Relaxed point defects in N3Hf4Sn2In (R-3m)

Each is one defect in a periodic cell, named by the atoms that it adds and removes. Nearby atoms may have rearranged, and its site needn't be the most stable one. Unless it was free, the lattice is the bulk crystal's, which may come from another functional.

One In vacancy (Hf36In8N27Sn18), relaxed in r2SCAN:
89
Lattice="-4.8274 8.3614 0 0 16.7228 0 8.0457 21.368 -18.6244" pbc="T T T"
N 6.437 29.731 -18.622
N 4.829 32.516 -18.622
Hf 6.438 26.014 -17.278
Hf 4.828 28.799 -17.281
Hf 3.217 31.588 -17.281
Hf 6.437 31.588 -17.277
Hf 4.827 34.378 -17.279
Hf 3.221 37.16 -17.279
Hf 6.437 37.162 -17.283
Hf 4.83 39.95 -17.28
Hf 3.221 42.738 -17.28
N 6.438 22.298 -16.047
N 4.826 25.083 -16.049
N 3.219 27.872 -16.047
N 6.437 27.876 -16.048
N 4.829 30.66 -16.049
N 3.223 33.444 -16.048
N 6.437 33.443 -16.05
N 4.827 36.233 -16.045
N 3.217 39.021 -16.05
Hf 4.827 21.372 -14.764
Hf 1.612 26.94 -14.764
Hf 4.839 26.937 -14.751
Hf 3.223 29.732 -14.764
Hf 1.61 32.529 -14.751
Hf 3.211 35.299 -14.751
Hf 3.224 24.158 -14.741
Hf 4.828 32.519 -14.743
Hf 1.612 38.09 -14.743
Sn 4.81 17.661 -12.317
Sn 3.218 20.419 -12.317
Sn 1.605 23.224 -12.306
Sn 4.839 23.226 -12.319
Sn 3.224 26.023 -12.319
Sn 1.604 28.797 -12.331
Sn 4.82 28.783 -12.319
Sn 3.2 31.589 -12.319
Sn 1.601 34.37 -12.185
In 3.206 14.886 -9.312
In 0.012 20.418 -9.312
In 3.211 20.413 -9.311
In 1.605 23.224 -9.303
In -0.026 26.02 -9.311
In 3.244 26.007 -9.313
In 1.613 28.803 -9.321
In 0.007 31.613 -9.313
Sn 1.617 17.656 -6.439
Sn 1.613 12.08 -6.318
Sn 0 14.885 -6.308
Sn -1.592 17.642 -6.308
Sn 0.019 20.437 -6.305
Sn -1.602 23.243 -6.305
Sn 1.615 23.229 -6.294
Sn -0.006 26.003 -6.305
Sn -1.621 28.8 -6.305
Hf 1.606 8.364 -3.86
Hf -0.005 11.145 -3.883
Hf -1.609 13.932 -3.86
Hf 1.607 13.937 -3.882
Hf 0.008 16.727 -3.874
Hf -1.61 19.507 -3.882
Hf 1.608 19.497 -3.874
Hf -0.004 22.294 -3.861
Hf -1.62 25.09 -3.874
N -0.001 7.432 -2.577
N -1.608 10.22 -2.575
N -3.219 13.006 -2.577
N 0.002 13.005 -2.575
N -1.609 15.794 -2.579
N -3.219 18.583 -2.575
N -0.004 18.583 -2.577
N -1.611 21.367 -2.576
N -3.219 24.15 -2.577
Hf 0.001 3.715 -1.343
Hf -1.609 6.505 -1.343
Hf -3.22 9.289 -1.346
Hf -0.003 9.289 -1.344
Hf -1.612 12.076 -1.344
Hf -3.219 14.864 -1.341
Hf -0.002 14.867 -1.345
Hf -1.609 17.649 -1.345
Hf -3.219 20.438 -1.348
N -0.001 5.574 0
N -4.827 8.362 0
N 0 11.149 0
N -1.608 13.934 0
N -3.219 16.724 0
N -1.61 19.51 -0.002
N -3.218 22.296 -0.002
